Monoclinic YGa4 from first principles

The starting structure is a guess, made by putting other elements into another crystal's structure, and relaxing or resizing it with learned potentials.

The geometry is from PBEsol (our DFT code, 420 eV cutoff) under symmetry constraints. Values from the hybrid HSE06 (our DFT code), the machine-learned potential PET-OMat-S and r2SCAN (our DFT code) follow a separate relaxation.

Computing times, on virtual CPUs of a shared AMD EPYC server
Method | k-points | One run
PBEsol (our DFT code) | 8×8×3 | 45 s on 1 CPU
v2-sregTM (VASP) | 8×8×3 | not given
r2SCAN (our DFT code) | 8×8×3 | 52 s on 1 CPU
HSE06 (our DFT code) | 8×8×3 | 51 s on 8 CPUs
PET-OMat-S | n/a | under 1 s on 1 CPU
One run is the wall time to compute the 10-atom cell from scratch, at fixed geometry with those k-points, plus any analysis of its bands, orbitals and charges, which differs between methods.

A machine-learned potential finds that this structure, once disturbed, distorts and gains at least 13 meV per atom. HSE06 tends to make a metal's bands too wide and its moments too large, so a GGA is often nearer to measurement. The density of states is a broadened average over interpolated bands, and can be 20% or more from the value at the Fermi level itself.

Method | Formation energy (eV/atom) | Volume per atom (Å³) | Density of states at E_F (states/eV per atom) | Highest phonon at Γ (cm⁻¹)
PBEsol | −0.455 | 19.15 | 0.26 | 281
HSE06 | −0.479 | 19.82 | 0.22 | n/a
PET-OMat-S | −0.403 | 20.20 | n/a | 268
r2SCAN | −0.482 | 19.60 | 0.25 | 285

It has no band gap in PBEsol, and the states at the Fermi level are mainly Ga p and Y d. It has none in HSE06 either.

At 0 K, PBEsol finds a vibration that is very soft or unstable.

The crystal is monoclinic (P21/m). Its primitive cell in POSCAR format:
YGa4
1.0
4.1021 0 -0.0078
0 4.1519 0
-2.0582 0 11.2459
Ga Y
8 2
Direct
0.3571 0.25 0.7396
0.6429 0.75 0.2604
0.5339 0.25 0.951
0.4661 0.75 0.049
0.734 0.25 0.3905
0.266 0.75 0.6095
0.7819 0.25 0.6066
0.2181 0.75 0.3934
0.0813 0.25 0.1642
0.9187 0.75 0.8358